Relaxed structures: R-3 CaSnO3(01-12) on I-42d CuInS2(101)

2 cells of CaSnO3(01-12) on 2 of CuInS2(101), with [2-1-10] along [010]; the film is strained by +3.3% and −0.1% in the plane and −1.1% along its normal. The learned potential PET-MAD placed the film on the substrate, for up to three pairs of terminations. DFT then relaxed up to 6 Å on each side of the interface, with the rest of the substrate held and the rest of the film rigid, and the same atoms of each slab alone.

The interface (20 Ca, 20 Cu, 20 In, 60 O, 40 S and 20 Sn atoms), relaxed in r2SCAN+rVV10:
180
Lattice="5.4971 0 0 0 12.3887 0 0 0 57.6" pbc="T T F"
S 1.465 2.058 6.955
S 4.213 8.253 6.955
Cu 5.491 0.662 7.592
Cu 2.743 6.857 7.592
Cu 0.31 3.42 8.243
Cu 3.058 9.614 8.243
S 1.242 5.568 8.422
S 3.99 11.762 8.422
In 2.645 1.441 9.003
In 5.393 7.635 9.003
S 4.224 3.237 9.787
S 1.476 9.432 9.787
In 2.75 5.154 10.371
In 0.001 11.348 10.371
S 1.394 0.859 11.11
S 4.143 7.053 11.11
Cu 0.013 2.629 11.593
Cu 2.761 8.823 11.593
S 1.215 4.486 12.205
S 3.963 10.68 12.205
Cu 2.748 0.145 12.82
Cu 0 6.339 12.82
S 4.123 1.927 13.293
S 1.374 8.122 13.293
In 2.748 3.852 14.052
In 0 10.046 14.052
S 4.282 5.705 14.668
S 1.534 11.899 14.668
In 0 1.364 15.284
In 2.748 7.559 15.284
S 1.374 3.289 16.042
S 4.123 9.483 16.042
Cu 0 5.071 16.515
Cu 2.748 11.266 16.515
S 3.963 0.73 17.131
S 1.215 6.925 17.131
Cu 2.748 2.584 17.747
Cu 0 8.778 17.747
S 4.123 4.367 18.22
S 1.374 10.561 18.22
In 0 0.097 18.978
In 2.748 6.291 18.978
S 1.534 1.95 19.594
S 4.282 8.144 19.594
In 0 3.803 20.21
In 2.748 9.998 20.21
S 1.374 5.728 20.969
S 4.123 11.922 20.969
Cu 2.748 1.316 21.442
Cu 0 7.51 21.442
S 3.963 3.17 22.057
S 1.215 9.364 22.057
Cu 2.748 5.023 22.673
Cu 0 11.217 22.673
S 1.374 0.611 23.146
S 4.123 6.806 23.146
In 0 2.536 23.905
In 2.748 8.73 23.905
S 1.534 4.389 24.52
S 4.282 10.584 24.52
In 2.748 0.048 25.136
In 0 6.243 25.136
S 4.051 2.03 25.865
S 1.428 8.114 25.92
Cu 0.028 9.871 26.309
Cu 2.631 3.799 26.51
S 1.169 11.789 26.875
S 4.005 5.596 27.037
Cu 0.015 1.321 27.438
Cu 2.681 7.381 27.748
S 4.131 9.182 27.993
S 1.326 2.97 28.248
In 2.827 11.172 28.567
In 0.056 5.057 28.992
S 4.523 0.414 29.294
S 1.337 7.079 29.651
In 3.23 2.322 29.956
In 5.337 9.043 30.133
S 3.379 4.733 30.254
S 1.665 10.724 30.646
O 4.308 8.519 31.874
O 3.949 2.105 31.991
Ca 0.466 0.924 32.418
O 5.274 4.987 32.498
Ca 0.688 7.079 32.548
O 4.935 11.285 32.498
Sn 3.505 4.003 32.736
Sn 3.294 10.15 32.711
O 1.768 2.886 33.404
O 2.171 11.742 33.439
O 2.376 5.571 33.452
O 1.712 9.031 33.466
Sn 0.701 4.446 34.221
Sn 0.538 10.677 34.189
Ca 3.31 1.175 34.279
Ca 3.431 7.387 34.402
O 4.395 3.436 34.527
O 4.288 9.632 34.516
O 5.402 0.29 34.739
O 5.488 6.468 34.754
O 1.231 10.743 36.118
O 1.307 4.554 36.153
O 2.375 1.34 36.354
O 2.38 7.548 36.374
Ca 3.381 3.656 36.554
Ca 3.326 9.897 36.566
Sn 0.593 0.342 36.659
Sn 0.608 6.535 36.683
O 4.985 1.955 37.338
O 4.985 8.15 37.338
O 4.458 5.473 37.505
O 4.458 11.668 37.505
Sn 3.349 0.899 38.178
Sn 3.349 7.093 38.178
Ca 0.599 3.758 38.31
Ca 0.599 9.952 38.31
O 1.577 6.078 38.484
O 1.577 12.273 38.484
O 2.679 2.864 38.724
O 2.679 9.059 38.724
O 4.018 0.98 40.119
O 4.018 7.175 40.119
O 5.118 3.961 40.36
O 5.118 10.155 40.36
Ca 0.599 0.086 40.534
Ca 0.599 6.28 40.534
Sn 3.347 2.945 40.665
Sn 3.347 9.139 40.665
O 2.237 4.565 41.337
O 2.237 10.759 41.337
O 1.709 1.888 41.504
O 1.709 8.083 41.504
Sn 0.601 3.508 42.177
Sn 0.601 9.703 42.177
Ca 3.348 0.173 42.308
Ca 3.348 6.368 42.308
O 4.326 2.493 42.483
O 4.326 8.688 42.483
O 5.427 5.474 42.722
O 5.427 11.668 42.722
O 1.27 3.59 44.118
O 1.27 9.784 44.118
O 2.37 0.376 44.358
O 2.37 6.57 44.358
Ca 3.347 2.696 44.533
Ca 3.347 8.89 44.533
Sn 0.598 5.554 44.664
Sn 0.598 11.748 44.664
O 4.985 0.98 45.335
O 4.985 7.174 45.335
O 4.458 4.498 45.502
O 4.458 10.692 45.502
Sn 3.349 6.105 46.183
Sn 3.349 12.299 46.183
Ca 0.614 2.783 46.257
Ca 0.614 8.977 46.257
O 1.568 5.1 46.478
O 1.568 11.294 46.478
O 2.654 1.855 46.737
O 2.654 8.05 46.737
O 3.979 6.148 48.135
O 3.979 12.342 48.135
O 5.096 2.935 48.219
O 5.096 9.13 48.219
Ca 0.627 5.34 48.557
Ca 0.627 11.534 48.557
Sn 3.342 1.945 48.677
Sn 3.342 8.139 48.677
O 2.277 3.589 49.367
O 2.277 9.783 49.367
O 1.716 0.945 49.594
O 1.716 7.139 49.594
Sn 0.523 2.587 50.016
Sn 0.523 8.781 50.016
O 4.402 1.432 50.416
Ca 3.483 5.415 50.369
O 4.402 7.627 50.416
Ca 3.483 11.609 50.369
O 5.432 4.375 50.641
O 5.432 10.569 50.641

The strained slab of R-3 CaSnO3(01-12) alone (20 Ca, 60 O and 20 Sn atoms), relaxed in r2SCAN+rVV10:
100
Lattice="5.4971 0 0 0 12.3887 0 0 0 32" pbc="T T F"
O 4.028 2.065 6.792
O 4.027 8.259 6.792
O 5.046 5.006 7.01
O 5.046 11.2 7.01
Ca 0.473 1.023 7.064
Ca 0.473 7.217 7.064
Sn 3.434 3.849 7.415
Sn 3.434 10.043 7.415
O 2.244 5.49 7.823
O 2.244 11.684 7.823
O 1.679 2.853 8.055
O 1.679 9.047 8.055
Sn 0.617 4.5 8.742
Sn 0.617 10.694 8.742
Ca 3.327 1.091 8.87
Ca 3.326 7.285 8.87
O 4.354 3.523 9.206
O 4.354 9.717 9.206
O 5.477 0.298 9.289
O 5.477 6.492 9.289
O 1.306 4.591 10.675
O 1.306 10.785 10.675
O 2.386 1.338 10.943
O 2.386 7.533 10.943
Sn 0.608 0.335 11.242
Ca 3.34 3.658 11.171
Sn 0.608 6.53 11.242
Ca 3.34 9.852 11.171
O 4.995 1.943 11.917
O 4.995 8.137 11.917
O 4.467 5.461 12.084
O 4.467 11.655 12.084
Sn 3.359 0.886 12.757
Sn 3.359 7.081 12.757
Ca 0.609 3.746 12.888
Ca 0.609 9.94 12.888
O 1.587 6.066 13.063
O 1.587 12.26 13.063
O 2.688 2.852 13.303
O 2.688 9.046 13.303
O 4.027 0.968 14.698
O 4.027 7.162 14.698
O 5.128 3.948 14.938
O 5.128 10.143 14.938
Ca 0.608 0.074 15.113
Ca 0.608 6.268 15.113
Sn 3.356 2.932 15.244
Sn 3.356 9.127 15.244
O 2.246 4.552 15.915
O 2.246 10.747 15.915
O 1.719 1.876 16.083
O 1.719 8.07 16.083
Sn 0.61 3.496 16.756
Sn 0.61 9.69 16.756
Ca 3.357 0.161 16.887
Ca 3.357 6.355 16.887
O 4.335 2.481 17.061
O 4.335 8.675 17.061
O 5.437 5.461 17.301
O 5.437 11.656 17.301
O 1.279 3.578 18.696
O 1.279 9.772 18.696
O 2.379 0.364 18.937
O 2.379 6.558 18.937
Ca 3.357 2.683 19.111
Ca 3.357 8.877 19.111
Sn 0.608 5.542 19.242
Sn 0.608 11.736 19.242
O 4.995 0.968 19.914
O 4.995 7.162 19.914
O 4.467 4.485 20.081
O 4.467 10.68 20.081
Ca 0.623 2.771 20.836
Sn 3.358 6.093 20.761
Ca 0.623 8.965 20.836
Sn 3.358 12.287 20.761
O 1.577 5.087 21.057
O 1.577 11.282 21.057
O 2.663 1.843 21.316
O 2.663 8.037 21.316
O 3.988 6.135 22.714
O 3.988 12.33 22.714
O 5.105 2.923 22.797
O 5.105 9.117 22.797
Ca 0.637 5.327 23.135
Ca 0.637 11.522 23.135
Sn 3.352 1.932 23.256
Sn 3.352 8.127 23.256
O 2.286 3.577 23.945
O 2.286 9.771 23.945
O 1.725 0.932 24.173
O 1.725 7.127 24.173
Sn 0.533 2.574 24.594
Sn 0.533 8.769 24.594
Ca 3.493 5.402 24.948
Ca 3.493 11.597 24.948
O 4.411 1.42 24.994
O 4.411 7.614 24.994
O 5.442 4.363 25.22
O 5.442 10.557 25.22

The interface (20 Ca, 20 Cu, 20 In, 60 O, 40 S and 20 Sn atoms), relaxed in r2SCAN+rVV10:
180
Lattice="5.4971 0 0 0 12.3887 0 0 0 57.6" pbc="T T F"
S 1.353 5.666 6.96
S 4.101 11.86 6.96
In 3.139 1.217 8.244
S 4.359 3.288 8.161
In 0.39 7.411 8.244
S 1.611 9.483 8.161
In 2.766 5.019 8.825
In 0.017 11.214 8.825
S 1.266 0.827 9.742
S 4.014 7.021 9.742
Cu 5.394 2.672 10.1
Cu 2.646 8.867 10.1
S 1.237 4.461 10.744
S 3.985 10.655 10.744
Cu 2.767 0.115 11.346
Cu 0.018 6.309 11.346
S 4.109 1.922 11.856
S 1.361 8.117 11.856
In 2.748 3.852 12.604
In 0 10.046 12.604
S 4.282 5.705 13.22
S 1.534 11.899 13.22
In 0 1.364 13.835
In 2.748 7.559 13.835
S 1.374 3.289 14.594
S 4.123 9.483 14.594
Cu 0 5.071 15.067
Cu 2.748 11.266 15.067
S 3.963 0.73 15.683
S 1.215 6.925 15.683
Cu 2.748 2.584 16.299
Cu 0 8.778 16.299
S 4.123 4.367 16.772
S 1.374 10.561 16.772
In 0 0.097 17.53
In 2.748 6.291 17.53
S 1.534 1.95 18.146
S 4.282 8.144 18.146
In 0 3.803 18.762
In 2.748 9.998 18.762
S 1.374 5.728 19.521
S 4.123 11.922 19.521
Cu 2.748 1.316 19.993
Cu 0 7.51 19.993
S 3.963 3.17 20.609
S 1.215 9.364 20.609
Cu 2.748 5.023 21.225
Cu 0 11.217 21.225
S 1.374 0.611 21.698
S 4.123 6.806 21.698
In 0 2.536 22.457
In 2.748 8.73 22.457
S 1.534 4.389 23.072
S 4.282 10.584 23.072
In 2.748 0.048 23.688
In 0 6.243 23.688
S 4.123 1.972 24.447
S 1.374 8.167 24.447
Cu 2.748 3.755 24.92
Cu 0 9.95 24.92
S 3.963 5.609 25.535
S 1.215 11.803 25.535
Cu 2.757 7.447 26.126
Cu 5.492 1.282 26.174
S 1.338 3.088 26.632
S 4.128 9.239 26.579
In 2.778 11.161 27.334
In 5.477 5.03 27.459
S 4.2 0.669 27.988
S 1.636 6.825 28.019
In 0.062 8.658 28.498
In 2.64 2.563 28.69
Cu 0.372 0.05 29.379
S 3.862 4.67 29.352
S 1.495 10.541 29.379
Cu 2.607 6.646 30.081
S 0.837 2.001 30.321
S 4.611 7.882 30.546
Cu 2.962 9.357 30.519
Cu 4.454 3.023 30.768
O 2.087 6.462 32.048
O 3.35 3.125 32.347
O 2.309 0.138 32.375
Ca 4.187 5.482 32.472
O 2.955 9.478 32.546
Ca 4.241 11.622 32.539
Sn 1.631 1.976 32.743
Sn 1.372 8.201 32.792
O 0.471 3.67 33.264
O 0.242 9.834 33.286
O 5.396 1.021 33.531
O 5.258 7.186 33.611
Sn 4.345 2.681 34.176
Sn 4.146 8.847 34.224
Ca 1.499 5.433 34.339
Ca 1.506 11.578 34.276
O 2.541 1.824 34.59
O 2.405 7.806 34.552
O 3.66 4.668 34.683
O 3.603 10.826 34.766
O 4.977 2.771 36.121
O 4.905 8.915 36.127
O 0.539 5.695 36.374
O 0.545 11.872 36.365
Ca 1.51 1.806 36.554
Ca 1.47 8.011 36.589
Sn 4.255 4.692 36.668
Sn 4.26 10.889 36.69
O 3.144 0.106 37.344
O 3.144 6.301 37.344
O 2.616 3.624 37.511
O 2.616 9.819 37.511
Sn 1.508 5.244 38.184
Sn 1.508 11.438 38.184
Ca 4.255 1.909 38.315
Ca 4.255 8.103 38.315
O 5.232 4.229 38.49
O 5.232 10.423 38.49
O 0.837 1.015 38.73
O 0.837 7.21 38.73
O 2.176 5.326 40.125
O 2.176 11.52 40.125
O 3.277 2.112 40.365
O 3.277 8.306 40.365
Ca 4.254 4.431 40.54
Ca 4.254 10.626 40.54
Sn 1.505 1.095 40.671
Sn 1.505 7.29 40.671
O 0.395 2.716 41.342
O 0.395 8.91 41.342
O 5.364 0.039 41.51
O 5.364 6.234 41.51
Sn 4.256 1.659 42.183
Sn 4.256 7.854 42.183
Ca 1.506 4.519 42.314
Ca 1.506 10.713 42.314
O 2.484 0.644 42.488
O 2.484 6.839 42.488
O 3.586 3.625 42.728
O 3.586 9.819 42.728
O 4.925 1.741 44.123
O 4.925 7.935 44.123
O 0.528 4.721 44.364
O 0.528 10.916 44.364
Ca 1.506 0.846 44.538
Ca 1.506 7.041 44.538
Sn 4.253 3.705 44.669
Sn 4.253 9.899 44.669
O 3.144 5.325 45.341
O 3.144 11.52 45.341
O 2.616 2.649 45.508
O 2.616 8.843 45.508
Sn 1.507 4.256 46.188
Sn 1.507 10.45 46.188
Ca 4.269 0.934 46.263
Ca 4.269 7.128 46.263
O 5.223 3.251 46.484
O 5.223 9.445 46.484
O 0.812 0.006 46.743
O 0.812 6.2 46.743
O 2.137 4.299 48.141
O 2.137 10.493 48.141
O 3.254 1.086 48.224
O 3.254 7.28 48.224
Ca 4.283 3.491 48.562
Ca 4.283 9.685 48.562
Sn 1.5 0.096 48.683
Sn 1.5 6.29 48.683
O 0.435 1.74 49.372
O 0.435 7.934 49.372
O 5.371 5.29 49.6
O 5.371 11.484 49.6
Sn 4.178 0.738 50.021
Sn 4.178 6.932 50.021
Ca 1.641 3.566 50.375
O 2.56 5.777 50.421
Ca 1.641 9.76 50.375
O 2.56 11.972 50.421
O 3.591 2.526 50.647
O 3.591 8.72 50.647
